Relaxed structures: In0.4375Ga0.5625Sb/In0.4375Al0.4375Ga0.125Sb on In0.25Al0.75Sb(001)

Each layer is strained to the substrate's lattice, and an alloy is one quasirandom cell.

Bulk In0.4375Al0.4375Ga0.125Sb, strained in its (001) plane (7 Al, 2 Ga, 7 In and 16 Sb atoms), relaxed in r2SCAN+rVV10:
32
Lattice="8.8459 0 0 0 8.8459 0 0 0 12.7387" pbc="T T T"
Al 4.392 4.447 0.746
Al 0.033 4.451 0.745
In 0.03 8.816 0.752
Al 4.386 8.816 0.754
Sb 6.637 4.421 2.187
Sb 6.549 0.001 2.312
Sb 2.212 4.518 2.292
Sb 2.292 8.751 2.415
In 2.22 2.256 3.958
In 6.626 2.259 3.959
Al 2.221 6.586 3.964
In 6.626 6.586 3.963
Sb 0.093 6.543 5.567
Sb 4.328 6.536 5.574
Sb 0.001 2.304 5.659
Sb 4.424 2.301 5.668
Al 4.397 4.447 7.21
Ga 0.034 4.45 7.214
In 0.034 8.821 7.21
In 4.389 8.816 7.21
Sb 6.635 4.519 8.679
Sb 2.219 4.422 8.781
Sb 6.634 8.755 8.857
Sb 2.212 0.015 8.958
Ga 2.227 2.264 10.373
In 6.617 2.263 10.369
Al 2.224 6.597 10.371
Al 6.62 6.587 10.366
Sb 8.845 6.539 11.845
Sb 0.099 2.301 11.935
Sb 4.42 6.619 11.919
Sb 4.321 2.22 12.007

A superlattice of the two layers (11 Al, 16 Ga, 21 In and 48 Sb atoms), relaxed in r2SCAN:
96
Lattice="8.8459 0 0 0 8.8459 0 0 0 38.0883" pbc="T T T"
Ga 4.427 4.454 0.837
In 8.835 4.461 0.822
In 8.837 8.806 0.828
Ga 4.429 8.811 0.864
Sb 6.534 4.44 2.438
Sb 2.305 4.502 2.396
Sb 2.29 8.758 2.427
Sb 6.553 8.83 2.47
Ga 6.576 2.23 3.947
In 2.246 2.222 4.016
Ga 2.259 6.614 3.974
Ga 6.589 6.618 3.969
Sb 8.843 6.555 5.407
Sb 8.718 2.3 5.51
Sb 4.428 6.632 5.528
Sb 4.533 2.209 5.629
Ga 8.8 4.462 7.049
Ga 4.454 4.453 7.062
Ga 4.464 8.811 7.067
In 8.804 8.816 7.072
Sb 2.214 4.424 8.498
Sb 2.316 0.004 8.588
Sb 6.614 4.521 8.614
Sb 6.526 8.745 8.707
Ga 6.567 6.608 10.25
In 2.28 2.24 10.255
In 6.578 2.235 10.259
In 2.264 6.611 10.252
Sb 8.734 6.628 11.742
Sb 0.006 2.214 11.86
Sb 4.524 6.614 11.943
Sb 4.43 2.223 12.059
Ga 4.463 4.455 13.509
In 8.8 4.461 13.5
Ga 4.465 8.808 13.498
In 8.802 8.804 13.486
Sb 2.309 4.533 15.023
Sb 2.301 8.73 15.021
Sb 6.543 0.004 15.158
Sb 6.529 4.416 15.159
In 2.259 2.21 16.585
Ga 2.271 6.629 16.624
Ga 6.58 6.63 16.642
Ga 6.565 2.213 16.678
Sb 0.008 6.57 18.049
Sb 8.776 2.276 18.146
Sb 4.42 6.646 18.213
Sb 4.471 2.192 18.311
Al 4.421 4.449 19.739
Al 0.002 4.454 19.673
In 0.004 8.813 19.738
Al 4.42 8.813 19.802
Sb 2.195 4.499 21.226
Sb 6.652 4.456 21.189
Sb 2.278 8.767 21.392
Sb 6.567 8.828 21.355
In 2.215 2.267 22.942
In 6.635 2.277 22.945
Al 2.214 6.575 22.911
In 6.634 6.581 23.001
Sb 0.004 2.308 24.649
Sb 4.424 2.306 24.648
Sb 0.117 6.538 24.559
Sb 4.305 6.531 24.556
Al 4.394 4.447 26.196
Ga 0.041 4.45 26.201
In 0.043 8.82 26.195
In 4.385 8.816 26.194
Sb 6.64 4.522 27.657
Sb 2.218 4.424 27.765
Sb 6.64 8.753 27.84
Sb 2.211 0.018 27.951
Al 6.632 6.581 29.35
Ga 2.221 2.274 29.356
In 6.63 2.268 29.351
Al 2.219 6.592 29.355
Sb 0.005 6.525 30.849
Sb 0.107 2.315 30.937
Sb 4.424 6.605 30.88
Sb 4.322 2.235 30.968
Al 4.386 8.817 32.412
Al 0.047 4.45 32.517
Al 4.393 4.447 32.464
In 0.045 8.817 32.477
Sb 6.617 4.408 33.928
Sb 6.524 0.016 33.97
Sb 2.249 4.525 34.062
Sb 2.335 8.745 34.103
In 6.575 6.624 35.631
In 2.28 2.221 35.681
In 6.564 2.223 35.682
Al 2.284 6.625 35.713
Sb 0.064 6.637 37.162
Sb 8.844 2.208 37.275
Sb 4.379 6.632 37.385
Sb 4.421 2.21 37.492
